Relaxed structures from a DFT study of these cases:
- tricarbonyl(trimethylenemethane)ruthenium adsorbed on a full inhibitor layer of CF3COOH (bound by CF3COOH → C2O2F3* + ½ H2; 5.6 per nm²) on bare TiN(100)
- the reaction Ru(tmm)(CO)3 → Ru(tmm)(CO)2* + CO* (Ru(tmm)(CO)3 = tricarbonyl(trimethylenemethane)ruthenium) at a full inhibitor layer of CF3COOH (bound by CF3COOH → C2O2F3* + ½ H2; 5.6 per nm²) on bare TiN(100)
- the reaction [C2F3O2]* + Ru(tmm)(CO)3 → [C2F3O2]Ru(tmm)(CO)2* + CO (Ru(tmm)(CO)3 = tricarbonyl(trimethylenemethane)ruthenium) at a full inhibitor layer of CF3COOH (bound by CF3COOH → C2O2F3* + ½ H2; 5.6 per nm²) on bare TiN(100)
- tricarbonyl(trimethylenemethane)ruthenium adsorbed on a full inhibitor layer of CF3COOH (bound by CF3COOH → C2O2F3* + ½ H2; 5.6 per nm²), less one molecule per cell, on bare TiN(100)
- the reaction Ru(tmm)(CO)3 → Ru(tmm)(CO)2* + CO* (Ru(tmm)(CO)3 = tricarbonyl(trimethylenemethane)ruthenium) at a full inhibitor layer of CF3COOH (bound by CF3COOH → C2O2F3* + ½ H2; 5.6 per nm²), less one molecule per cell, on bare TiN(100)
- the reaction [C2F3O2]* + Ru(tmm)(CO)3 → [C2F3O2]Ru(tmm)(CO)2* + CO (Ru(tmm)(CO)3 = tricarbonyl(trimethylenemethane)ruthenium) at a full inhibitor layer of CF3COOH (bound by CF3COOH → C2O2F3* + ½ H2; 5.6 per nm²), less one molecule per cell, on bare TiN(100)

They can include metastable forms and reference structures, such as a clean host or a free molecule. Learned potentials proposed many of the starting structures, and made any amorphous part.

A slab (C27F30H6N80O23RuTi80), relaxed in r2SCAN+rVV10 with the first 80 atoms held:
247
Lattice="13.3585 0 0 0 13.3585 0 0 0 30" pbc="T T F"
N 0 0 6
N 6.679 0 6
Ti 4.676 0.668 6
Ti 11.355 0.668 6
N 2.672 1.336 6
N 9.351 1.336 6
Ti 0.668 2.004 6
Ti 7.347 2.004 6
N 5.343 2.672 6
N 12.023 2.672 6
Ti 3.34 3.34 6
Ti 10.019 3.34 6
N 1.336 4.008 6
N 8.015 4.008 6
Ti 6.011 4.676 6
Ti 12.691 4.676 6
N 4.008 5.343 6
N 10.687 5.343 6
Ti 2.004 6.011 6
Ti 8.683 6.011 6
N 0 6.679 6
N 6.679 6.679 6
Ti 4.676 7.347 6
Ti 11.355 7.347 6
N 2.672 8.015 6
N 9.351 8.015 6
Ti 0.668 8.683 6
Ti 7.347 8.683 6
N 5.343 9.351 6
N 12.023 9.351 6
Ti 3.34 10.019 6
Ti 10.019 10.019 6
N 1.336 10.687 6
N 8.015 10.687 6
Ti 6.011 11.355 6
Ti 12.691 11.355 6
N 4.008 12.023 6
N 10.687 12.023 6
Ti 2.004 12.691 6
Ti 8.683 12.691 6
Ti 0 0 8.112
Ti 6.679 0 8.112
N 4.676 0.668 8.112
N 11.355 0.668 8.112
Ti 2.672 1.336 8.112
Ti 9.351 1.336 8.112
N 0.668 2.004 8.112
N 7.347 2.004 8.112
Ti 5.343 2.672 8.112
Ti 12.023 2.672 8.112
N 3.34 3.34 8.112
N 10.019 3.34 8.112
Ti 1.336 4.008 8.112
Ti 8.015 4.008 8.112
N 6.011 4.676 8.112
N 12.691 4.676 8.112
Ti 4.008 5.343 8.112
Ti 10.687 5.343 8.112
N 2.004 6.011 8.112
N 8.683 6.011 8.112
Ti 0 6.679 8.112
Ti 6.679 6.679 8.112
N 4.676 7.347 8.112
N 11.355 7.347 8.112
Ti 2.672 8.015 8.112
Ti 9.351 8.015 8.112
N 0.668 8.683 8.112
N 7.347 8.683 8.112
Ti 5.343 9.351 8.112
Ti 12.023 9.351 8.112
N 3.34 10.019 8.112
N 10.019 10.019 8.112
Ti 1.336 10.687 8.112
Ti 8.015 10.687 8.112
N 6.011 11.355 8.112
N 12.691 11.355 8.112
Ti 4.008 12.023 8.112
Ti 10.687 12.023 8.112
N 2.004 12.691 8.112
N 8.683 12.691 8.112
N 6.681 -0.001 10.245
Ti 4.677 0.674 10.217
Ti 11.353 0.665 10.229
Ti 0.674 2.009 10.232
Ti 7.347 2.007 10.221
Ti 3.334 3.341 10.231
Ti 10.026 3.344 10.233
Ti 6.017 4.68 10.233
Ti 12.687 4.671 10.231
Ti 2.011 6.012 10.232
Ti 8.677 6.007 10.233
Ti 4.671 7.342 10.232
Ti 11.355 7.345 10.221
Ti 0.667 8.677 10.217
Ti 7.351 8.686 10.231
N 12.021 9.352 10.245
Ti 3.344 10.016 10.218
Ti 10.01 10.02 10.227
N 1.336 10.685 10.243
Ti 6.012 11.35 10.217
Ti 12.69 11.36 10.218
N 4.007 12.024 10.243
Ti 1.998 12.693 10.217
Ti 8.692 12.69 10.227
N -0.001 0.004 10.252
N 2.673 1.336 10.26
N 9.352 1.337 10.253
N 5.343 2.677 10.252
N 12.025 2.669 10.264
N 1.335 4.01 10.264
N 8.018 4.007 10.264
N 4.01 5.341 10.264
N 10.685 5.345 10.262
N 0.001 6.675 10.251
N 6.678 6.682 10.265
N 2.671 8.015 10.262
N 9.35 8.014 10.254
N 5.345 9.347 10.251
N 8.014 10.69 10.264
N 10.688 12.02 10.262
Ti 6.665 0.009 12.339
N 4.697 0.678 12.281
N 11.337 0.652 12.301
N 0.695 2.014 12.301
N 7.328 1.995 12.287
N 3.318 3.327 12.3
N 10.045 3.349 12.302
N 6.037 4.686 12.306
N 12.668 4.664 12.303
N 2.027 6.024 12.302
N 8.659 6.002 12.303
N 4.651 7.337 12.301
N 11.375 7.358 12.286
N 0.647 8.673 12.282
N 7.367 8.7 12.302
Ti 12.033 9.342 12.341
N 3.358 10.028 12.285
N 9.995 10.011 12.296
Ti 1.33 10.696 12.338
N 5.99 11.344 12.284
N 12.712 11.365 12.287
Ti 4.009 12.011 12.338
N 1.984 12.681 12.282
N 8.706 12.7 12.296
Ti -0.001 0 12.36
Ti 2.683 1.325 12.375
Ti 9.351 1.321 12.354
Ti 5.347 2.675 12.356
Ti 12.023 2.666 12.379
Ti 1.333 4.011 12.379
Ti 8.019 3.995 12.382
Ti 4.011 5.34 12.38
Ti 10.686 5.355 12.377
Ti 6.68 6.684 12.38
Ti 13.356 6.678 12.355
Ti 2.662 8.028 12.378
Ti 9.35 8.028 12.357
Ti 5.344 9.352 12.355
Ti 8.003 10.707 12.385
Ti 10.701 12.005 12.383
O 11.885 9.599 14.346
O 1.46 10.419 14.335
O 3.882 12.292 14.334
O 6.813 13.118 14.341
O 13.25 0.314 14.372
O 2.915 0.966 14.409
O 9.239 1.624 14.368
O 12.247 2.332 14.416
O 5.198 2.968 14.369
O 8.241 3.643 14.418
O 1.179 4.381 14.409
O 4.195 4.986 14.405
O 10.5 5.715 14.4
O 0.164 6.393 14.365
O 6.484 7.038 14.42
O 9.482 7.724 14.374
O 2.459 8.401 14.424
O 5.473 9.051 14.359
O 7.844 11.118 14.435
O 10.882 11.614 14.42
C 12.827 1.352 14.941
C 8.835 2.667 14.938
C 4.703 3.97 14.941
C 0.715 5.421 14.938
C 9.939 6.7 14.938
C 5.945 8.043 14.941
C 1.961 9.434 14.932
C 11.343 10.567 14.934
C 7.407 12.183 14.933
C 3.443 13.31 14.923
C 9.205 2.797 16.436
C 7.704 12.449 16.43
C 13.159 1.435 16.451
F 10.209 3.677 16.523
C 4.693 3.93 16.487
C 0.909 5.569 16.464
C 9.717 6.612 16.467
C 5.767 8.068 16.477
C 2.026 9.604 16.467
C 11.182 10.398 16.465
C 3.555 13.247 16.464
F 1.076 1.84 16.557
F 9.023 12.6 16.563
F 8.711 5.759 16.687
F 2.181 5.931 16.678
F 3.221 10.143 16.749
F 9.888 10.226 16.741
F 7.112 0.213 16.841
F 4.511 7.691 16.754
F 4.565 12.452 16.815
F 9.631 1.647 16.941
F 5.54 3.017 16.946
F 3.458 3.627 16.902
F 5.949 9.301 16.941
F 11.848 9.326 16.896
F 1.07 10.429 16.888
F 13.048 0.244 17.03
F 3.754 1.086 16.994
F 5.031 5.113 16.99
F 0.107 6.502 16.962
F 9.377 7.786 16.98
F 2.416 12.748 16.955
F 12.383 2.297 17.089
F 0.679 4.426 17.099
F 10.809 6.175 17.086
F 6.606 7.252 17.095
F 1.913 8.459 17.121
F 11.62 11.469 17.118
F 8.178 3.226 17.16
F 7.307 11.447 17.207
H 4.261 9.258 19.515
H 5.621 10.493 19.496
C 3.621 11.329 19.576
C 4.58 10.277 19.7
H 1.929 9.994 19.829
H 5.113 12.89 19.782
H 3.375 0.081 20.019
C 2.297 10.998 20.001
H 1.549 11.78 20.034
C 4.083 12.621 19.98
Ru 3.833 11.129 21.633
C 5.542 11.383 22.449
C 3.419 9.468 22.486
C 2.839 12.25 22.823
O 3.16 8.456 22.95
O 6.586 11.544 22.886
O 2.231 12.944 23.498

A slab (C27F30H6N80O23RuTi80), relaxed in r2SCAN+rVV10 with the first 80 atoms held:
247
Lattice="13.3585 0 0 0 13.3585 0 0 0 30" pbc="T T F"
N 0 0 6
N 6.679 0 6
Ti 4.676 0.668 6
Ti 11.355 0.668 6
N 2.672 1.336 6
N 9.351 1.336 6
Ti 0.668 2.004 6
Ti 7.347 2.004 6
N 5.343 2.672 6
N 12.023 2.672 6
Ti 3.34 3.34 6
Ti 10.019 3.34 6
N 1.336 4.008 6
N 8.015 4.008 6
Ti 6.011 4.676 6
Ti 12.691 4.676 6
N 4.008 5.343 6
N 10.687 5.343 6
Ti 2.004 6.011 6
Ti 8.683 6.011 6
N 0 6.679 6
N 6.679 6.679 6
Ti 4.676 7.347 6
Ti 11.355 7.347 6
N 2.672 8.015 6
N 9.351 8.015 6
Ti 0.668 8.683 6
Ti 7.347 8.683 6
N 5.343 9.351 6
N 12.023 9.351 6
Ti 3.34 10.019 6
Ti 10.019 10.019 6
N 1.336 10.687 6
N 8.015 10.687 6
Ti 6.011 11.355 6
Ti 12.691 11.355 6
N 4.008 12.023 6
N 10.687 12.023 6
Ti 2.004 12.691 6
Ti 8.683 12.691 6
Ti 0 0 8.112
Ti 6.679 0 8.112
N 4.676 0.668 8.112
N 11.355 0.668 8.112
Ti 2.672 1.336 8.112
Ti 9.351 1.336 8.112
N 0.668 2.004 8.112
N 7.347 2.004 8.112
Ti 5.343 2.672 8.112
Ti 12.023 2.672 8.112
N 3.34 3.34 8.112
N 10.019 3.34 8.112
Ti 1.336 4.008 8.112
Ti 8.015 4.008 8.112
N 6.011 4.676 8.112
N 12.691 4.676 8.112
Ti 4.008 5.343 8.112
Ti 10.687 5.343 8.112
N 2.004 6.011 8.112
N 8.683 6.011 8.112
Ti 0 6.679 8.112
Ti 6.679 6.679 8.112
N 4.676 7.347 8.112
N 11.355 7.347 8.112
Ti 2.672 8.015 8.112
Ti 9.351 8.015 8.112
N 0.668 8.683 8.112
N 7.347 8.683 8.112
Ti 5.343 9.351 8.112
Ti 12.023 9.351 8.112
N 3.34 10.019 8.112
N 10.019 10.019 8.112
Ti 1.336 10.687 8.112
Ti 8.015 10.687 8.112
N 6.011 11.355 8.112
N 12.691 11.355 8.112
Ti 4.008 12.023 8.112
Ti 10.687 12.023 8.112
N 2.004 12.691 8.112
N 8.683 12.691 8.112
N 6.681 -0.001 10.244
Ti 4.677 0.673 10.215
Ti 11.352 0.664 10.228
Ti 0.671 2.009 10.23
Ti 7.347 2.006 10.218
N 5.342 2.676 10.249
Ti 3.332 3.341 10.228
Ti 10.026 3.343 10.231
Ti 6.016 4.681 10.23
Ti 12.686 4.67 10.23
Ti 2.011 6.01 10.228
Ti 8.676 6.008 10.232
N 0.001 6.675 10.25
Ti 4.672 7.342 10.229
Ti 11.355 7.345 10.219
Ti 0.667 8.678 10.216
Ti 7.35 8.686 10.228
N 12.021 9.352 10.245
Ti 3.344 10.019 10.218
Ti 10.011 10.02 10.225
N 1.337 10.685 10.248
Ti 6.01 11.351 10.218
Ti 12.692 11.358 10.218
N 4.007 12.025 10.247
Ti 1.999 12.691 10.219
Ti 8.691 12.69 10.225
N -0.001 0.003 10.251
N 2.671 1.336 10.257
N 9.352 1.337 10.254
N 12.024 2.668 10.265
N 1.333 4.01 10.264
N 8.017 4.007 10.262
N 4.01 5.341 10.264
N 10.684 5.345 10.263
N 6.678 6.683 10.265
N 2.672 8.015 10.257
N 9.35 8.014 10.254
N 5.344 9.348 10.251
N 8.013 10.69 10.262
N 10.689 12.019 10.263
Ti 6.67 0.007 12.341
N 4.696 0.679 12.281
N 11.335 0.651 12.299
N 0.691 2.015 12.301
N 7.327 1.994 12.283
N 3.316 3.329 12.301
N 10.043 3.349 12.303
N 6.035 4.687 12.302
N 12.666 4.664 12.303
N 2.027 6.022 12.3
N 8.659 6.002 12.302
N 4.652 7.336 12.3
N 11.375 7.357 12.284
N 0.648 8.672 12.282
N 7.367 8.7 12.3
Ti 12.033 9.345 12.342
N 3.359 10.03 12.286
N 9.996 10.01 12.296
N 5.989 11.347 12.287
N 12.713 11.363 12.288
Ti 4.009 12.022 12.35
N 1.985 12.679 12.288
N 8.706 12.7 12.295
Ti 2.677 1.332 12.369
Ti 9.35 1.326 12.358
Ti 5.344 2.669 12.351
Ti 12.024 2.662 12.384
Ti 1.332 4.018 12.385
Ti 8.016 3.998 12.378
Ti 4.011 5.333 12.384
Ti 10.685 5.354 12.38
Ti 0 6.682 12.352
Ti 6.677 6.689 12.385
Ti 2.668 8.019 12.367
Ti 9.352 8.025 12.358
Ti 5.343 9.356 12.357
Ti 1.337 10.688 12.351
Ti 8.003 10.704 12.384
Ti 10.698 12.005 12.384
Ti 0 13.354 12.357
O 11.877 9.599 14.347
O 6.821 13.111 14.344
O 13.231 0.291 14.363
O 2.872 0.99 14.396
O 9.215 1.63 14.374
O 12.212 2.3 14.422
O 5.214 2.958 14.358
O 8.204 3.644 14.404
O 1.125 4.373 14.416
O 4.208 4.974 14.412
O 10.485 5.704 14.41
O 0.124 6.391 14.359
O 6.475 7.046 14.424
O 9.48 7.72 14.372
O 2.471 8.355 14.394
O 5.463 9.058 14.363
O 1.474 10.376 14.358
O 7.829 11.099 14.422
O 10.861 11.608 14.424
O 3.875 12.329 14.359
C 12.759 1.299 14.945
C 8.768 2.658 14.94
C 4.756 3.974 14.937
C 0.563 5.367 14.938
C 9.91 6.686 14.941
C 5.917 8.042 14.946
C 1.951 9.363 14.928
C 11.304 10.55 14.933
C 7.375 12.151 14.933
C 3.379 13.332 14.929
C 11.051 10.333 16.445
C 12.961 1.308 16.48
C 9.022 2.755 16.463
C 4.954 4.018 16.469
C 0.305 5.298 16.46
C 9.607 6.575 16.455
C 5.666 8.012 16.474
C 1.934 9.416 16.471
C 7.571 12.343 16.457
C 3.321 13.244 16.47
F 10.047 3.595 16.644
F 8.575 5.734 16.591
F 9.739 10.162 16.622
F 0.762 1.94 16.731
F 12.69 4.403 16.667
F 5.913 4.912 16.734
F 4.504 7.367 16.676
F 8.873 12.517 16.694
F 2.166 12.644 16.784
F 6.921 0.065 16.887
F 5.331 2.836 16.94
F 13.27 6.472 16.936
F 11.676 9.242 16.884
F 3.053 10.028 16.874
F 0.886 10.112 16.905
F 4.325 12.515 16.949
F 13.041 0.07 16.953
F 3.347 1.084 17.037
F 9.35 1.581 16.981
F 9.259 7.744 16.972
F 1.898 8.201 17.005
F 5.557 9.243 16.959
F 11.987 1.936 17.117
F 7.959 3.218 17.109
F 3.84 4.395 17.087
F 1.388 4.905 17.12
F 10.646 6.107 17.133
F 6.624 7.384 17.134
F 7.148 11.283 17.138
F 11.45 11.379 17.163
H 13.038 10.745 19.605
C 1.697 11.541 19.614
H 13.15 12.578 19.585
H 1.989 0.323 19.814
C 0.28 11.631 19.774
H 1.717 9.386 19.867
H 3.355 10.204 20.034
C 2.276 10.3 20.027
C 2.427 12.709 20
H 3.51 12.668 20.01
Ru 1.461 11.579 21.68
C 0.621 13.077 22.522
C 0.438 10.221 22.554
C 2.987 11.495 22.831
O 0.111 0.633 22.98
O 13.173 9.391 23.033
O 3.925 11.441 23.483

A slab (C25F27H6N80O21RuTi80), relaxed in r2SCAN+rVV10 with the first 80 atoms held:
240
Lattice="13.3585 0 0 0 13.3585 0 0 0 27.5" pbc="T T F"
N 0 0 6
N 6.679 0 6
Ti 4.676 0.668 6
Ti 11.355 0.668 6
N 2.672 1.336 6
N 9.351 1.336 6
Ti 0.668 2.004 6
Ti 7.347 2.004 6
N 5.343 2.672 6
N 12.023 2.672 6
Ti 3.34 3.34 6
Ti 10.019 3.34 6
N 1.336 4.008 6
N 8.015 4.008 6
Ti 6.011 4.676 6
Ti 12.691 4.676 6
N 4.008 5.343 6
N 10.687 5.343 6
Ti 2.004 6.011 6
Ti 8.683 6.011 6
N 0 6.679 6
N 6.679 6.679 6
Ti 4.676 7.347 6
Ti 11.355 7.347 6
N 2.672 8.015 6
N 9.351 8.015 6
Ti 0.668 8.683 6
Ti 7.347 8.683 6
N 5.343 9.351 6
N 12.023 9.351 6
Ti 3.34 10.019 6
Ti 10.019 10.019 6
N 1.336 10.687 6
N 8.015 10.687 6
Ti 6.011 11.355 6
Ti 12.691 11.355 6
N 4.008 12.023 6
N 10.687 12.023 6
Ti 2.004 12.691 6
Ti 8.683 12.691 6
Ti 0 0 8.112
Ti 6.679 0 8.112
N 4.676 0.668 8.112
N 11.355 0.668 8.112
Ti 2.672 1.336 8.112
Ti 9.351 1.336 8.112
N 0.668 2.004 8.112
N 7.347 2.004 8.112
Ti 5.343 2.672 8.112
Ti 12.023 2.672 8.112
N 3.34 3.34 8.112
N 10.019 3.34 8.112
Ti 1.336 4.008 8.112
Ti 8.015 4.008 8.112
N 6.011 4.676 8.112
N 12.691 4.676 8.112
Ti 4.008 5.343 8.112
Ti 10.687 5.343 8.112
N 2.004 6.011 8.112
N 8.683 6.011 8.112
Ti 0 6.679 8.112
Ti 6.679 6.679 8.112
N 4.676 7.347 8.112
N 11.355 7.347 8.112
Ti 2.672 8.015 8.112
Ti 9.351 8.015 8.112
N 0.668 8.683 8.112
N 7.347 8.683 8.112
Ti 5.343 9.351 8.112
Ti 12.023 9.351 8.112
N 3.34 10.019 8.112
N 10.019 10.019 8.112
Ti 1.336 10.687 8.112
Ti 8.015 10.687 8.112
N 6.011 11.355 8.112
N 12.691 11.355 8.112
Ti 4.008 12.023 8.112
Ti 10.687 12.023 8.112
N 2.004 12.691 8.112
N 8.683 12.691 8.112
Ti 4.682 0.669 10.229
Ti 11.354 0.676 10.223
Ti 0.671 1.986 10.222
Ti 7.34 2.004 10.231
Ti 3.355 3.326 10.223
Ti 10.022 3.345 10.227
N 1.335 4.006 10.241
Ti 6.013 4.681 10.234
Ti 12.665 4.667 10.227
Ti 2.025 6.02 10.222
Ti 8.683 6.004 10.234
N -0.001 6.68 10.243
Ti 4.672 7.342 10.22
Ti 11.342 7.359 10.225
N 2.668 8.017 10.247
Ti 0.663 8.702 10.225
Ti 7.352 8.679 10.22
N 5.344 9.348 10.247
Ti 3.338 10.015 10.223
Ti 10.019 10.016 10.218
N 8.014 10.688 10.245
Ti 6.006 11.356 10.218
Ti 12.697 11.36 10.231
N 10.689 12.024 10.247
Ti 2.002 12.682 10.232
Ti 8.685 12.695 10.217
N 2.674 1.329 10.261
N 9.349 1.341 10.252
N 5.348 2.672 10.26
N 12.025 2.671 10.253
N 8.015 4.006 10.265
N 4.01 5.338 10.252
N 10.684 5.349 10.262
N 6.679 6.679 10.264
N 9.347 8.013 10.251
N 12.021 9.357 10.264
N 1.337 10.688 10.266
N 4.006 12.023 10.253
N -0.001 13.356 10.259
N 6.681 13.357 10.261
Ti 1.332 4.012 12.228
Ti 0.003 6.677 12.232
N 4.701 0.676 12.3
N 11.336 0.664 12.291
N 0.695 2.015 12.295
N 7.327 1.991 12.302
N 3.314 3.323 12.297
N 10.045 3.356 12.297
N 6.033 4.687 12.306
N 8.659 6.002 12.305
N 4.65 7.333 12.286
N 11.379 7.366 12.304
Ti 2.672 8 12.35
N 0.641 8.671 12.299
N 7.364 8.692 12.289
Ti 5.338 9.356 12.345
N 3.358 10.025 12.295
N 9.998 10.01 12.287
Ti 8.016 10.677 12.342
N 5.992 11.343 12.286
N 12.713 11.367 12.302
Ti 10.675 12.033 12.342
N 1.983 12.676 12.307
N 8.704 12.702 12.284
Ti 13.354 0.004 12.371
Ti 2.676 1.324 12.375
Ti 9.356 1.341 12.357
Ti 5.341 2.675 12.373
Ti 12.027 2.68 12.363
Ti 8.021 4.006 12.382
N 12.699 4.685 12.363
Ti 3.995 5.336 12.36
Ti 10.697 5.355 12.381
N 1.993 6.002 12.351
Ti 6.667 6.689 12.381
Ti 9.352 8.013 12.359
Ti 12.01 9.372 12.386
Ti 1.348 10.669 12.39
Ti 4.007 12.02 12.359
Ti 6.691 13.346 12.378
O 7.888 10.954 14.344
O 10.829 11.785 14.345
O 13.226 0.365 14.415
O 2.879 0.986 14.424
O 9.21 1.633 14.37
O 12.231 2.39 14.376
O 5.184 3.016 14.409
O 8.198 3.647 14.412
O 4.146 5.019 14.374
O 10.505 5.707 14.411
O 6.457 7.055 14.427
O 9.471 7.713 14.375
O 2.496 8.244 14.356
O 5.466 9.078 14.35
O 11.851 9.78 14.437
O 1.512 10.27 14.445
O 3.883 12.325 14.369
O 6.904 12.981 14.422
C 12.811 1.426 14.935
C 8.693 2.622 14.943
C 4.679 4.034 14.939
C 9.947 6.698 14.941
C 5.946 8.079 14.939
C 1.939 9.203 14.946
C 11.414 10.845 14.936
C 7.419 11.959 14.935
C 3.425 13.342 14.946
O 0.473 5.529 15.965
C 13.128 1.672 16.426
C 11.687 11.097 16.44
F 0.812 2.526 16.466
C 8.613 2.54 16.485
C 4.747 4.114 16.479
C 9.768 6.67 16.474
C 5.935 8.185 16.483
C 1.677 8.949 16.452
C 7.453 11.856 16.478
C 3.644 13.346 16.476
F 0.379 8.613 16.585
F 13.004 11.278 16.598
F 4.912 0.358 16.708
F 8.517 6.28 16.746
F 7.357 2.222 16.824
F 5.975 4.487 16.843
F 3.866 5.006 16.94
F 2.409 7.931 16.898
F 7.115 8.682 16.877
F 4.967 9.003 16.893
F 8.455 11.069 16.872
F 6.298 11.316 16.887
F 11.064 12.199 16.858
F 9.437 1.613 16.96
F 12.1 2.244 17.046
F 4.477 2.938 17.039
F 8.918 3.708 17.041
F 10.621 5.821 17.043
F 9.958 7.877 16.996
F 3.463 12.128 16.979
F 0.101 0.564 17.068
F 2.832 0.832 17.099
C 0.381 5.497 17.112
F 5.76 7.004 17.061
F 7.593 13.039 17.055
F 1.924 10.014 17.2
F 11.303 10.073 17.191
H 2.436 3.679 18.644
H 3.01 6.099 18.789
Ru 0.231 5.454 19.016
C 12.008 4.383 19.144
C 12.699 7.139 19.19
O 11.074 3.742 19.299
O 12.196 8.156 19.325
C 1.724 3.836 19.444
C 2.278 6.186 19.578
H 1.289 2.943 19.876
H 2.264 7.127 20.114
C 1.841 5.006 20.257
C 0.767 5.21 21.178
H 0.307 4.347 21.644
H 0.732 6.132 21.744
